Relaxed structures: In0.4375Ga0.5625P/In0.125Al0.75Ga0.125As on In0.125Al0.875As(001)

Each layer is strained to the substrate's lattice, and an alloy is one quasirandom cell.

Bulk In0.4375Ga0.5625P, strained in its (001) plane (9 Ga, 7 In and 16 P atoms), relaxed in r2SCAN+rVV10:
32
Lattice="8.0865 0 0 0 8.0865 0 0 0 11.0834" pbc="T T T"
In 8.049 4.081 0.742
In 8.052 8.047 0.744
Ga 4.081 4.074 0.756
Ga 4.083 8.048 0.764
P 2.127 4.151 2.078
P 2.117 7.977 2.105
P 5.974 0 2.217
P 5.957 4.042 2.191
In 2.07 2.037 3.489
Ga 6.01 2.039 3.507
Ga 2.076 6.047 3.475
Ga 6.016 6.047 3.491
P 0.002 5.976 4.714
P 7.977 2.119 4.823
P 4.045 6.063 4.846
P 4.149 2.019 4.956
Ga 4.071 4.077 6.184
Ga 8.046 4.084 6.164
Ga 4.079 8.05 6.19
In 8.05 8.055 6.181
P 2.025 4.045 7.417
P 2.132 0.002 7.503
P 6.046 4.153 7.532
P 5.952 7.981 7.619
In 2.086 2.045 8.979
In 6.008 2.043 8.982
In 2.079 6.045 8.975
Ga 6.01 6.048 8.977
P 7.978 6.064 10.27
P 0.006 2.021 10.389
P 4.155 6.049 10.477
P 4.048 2.029 10.595

A superlattice of the two layers (17 Al, 24 As, 17 Ga, 14 In and 24 P atoms), relaxed in r2SCAN:
96
Lattice="8.0865 0 0 0 8.0865 0 0 0 33.7668" pbc="T T T"
In 8.073 0.01 0.73
In 8.072 4.034 0.73
Ga 4.042 0 0.76
Ga 4.041 4.044 0.751
P 5.952 4.038 2.147
P 2.119 4.111 2.109
P 2.107 8.019 2.134
P 5.967 0.011 2.173
In 2.064 2.037 3.549
Ga 6.003 2.043 3.49
Ga 2.071 6.049 3.459
Ga 6.012 6.051 3.455
P 8.079 5.979 4.697
P 7.954 2.121 4.833
P 4.048 6.066 4.827
P 4.163 2.021 4.967
Ga 4.074 4.085 6.179
Ga 8.038 4.092 6.156
Ga 4.083 8.047 6.187
In 8.044 8.051 6.179
P 2.023 4.049 7.409
P 2.131 0.003 7.496
P 6.045 4.159 7.532
P 5.952 7.98 7.619
In 2.087 2.048 8.975
In 6.011 2.046 8.978
In 2.078 6.046 8.972
Ga 6.011 6.05 8.973
P 7.976 6.064 10.266
P 0.005 2.021 10.393
P 4.159 6.05 10.467
P 4.051 2.03 10.594
Ga 4.087 4.081 11.834
In 8.043 4.087 11.826
Ga 4.089 8.042 11.842
In 8.046 8.042 11.827
P 2.131 4.171 13.144
P 2.122 7.955 13.17
P 5.953 4.048 13.286
P 5.969 8.079 13.31
In 2.072 2.034 14.5
Ga 6.001 2.036 14.593
Ga 2.082 6.046 14.574
Ga 6.011 6.048 14.607
P 0.01 5.969 15.822
P 8.013 2.116 15.851
P 4.101 2.02 16.023
P 4.039 6.06 15.993
Al 0.003 4.039 17.229
In 0.012 8.082 17.246
Al 4.039 0.001 17.294
Al 4.038 4.037 17.298
As 6.082 3.966 18.639
As 5.984 0.075 18.73
As 2.003 4.042 18.697
As 2.11 8.083 18.79
Al 2.031 2.037 20.147
Ga 6.061 2.039 20.155
Al 2.03 6.046 20.155
In 6.059 6.04 20.191
As 0.006 2.026 21.563
As 4.04 2.035 21.575
As 0.106 6.059 21.656
As 3.936 6.056 21.671
Ga 0.018 0.017 23.009
Al 4.032 0.019 23.006
Al 0.017 4.025 23.012
Al 4.032 4.026 23.007
As 2.027 0.011 24.434
As 6.066 -0.001 24.409
As 2.035 4.028 24.41
As 6.058 4.043 24.386
Al 2.033 2.033 25.808
Al 6.057 2.034 25.805
Al 2.035 6.048 25.813
Al 6.059 6.05 25.81
As 4.032 2.019 27.213
As 0.014 2.117 27.161
As 0.005 5.967 27.189
As 4.047 6.065 27.245
Al 4.026 0.019 28.637
Al 4.029 4.023 28.635
In 0.031 0.015 28.684
Al 0.024 4.023 28.678
As 6.047 3.936 30.011
As 5.949 0.104 30.098
As 2.053 4.041 30.111
As 2.155 0 30.201
In 6.008 6.042 31.528
Al 2.077 2.039 31.566
Ga 5.997 2.04 31.568
Al 2.09 6.047 31.561
As 8.082 2.022 32.856
As 0.088 6.065 32.911
As 4.034 2.035 33.08
As 3.971 6.056 33.131
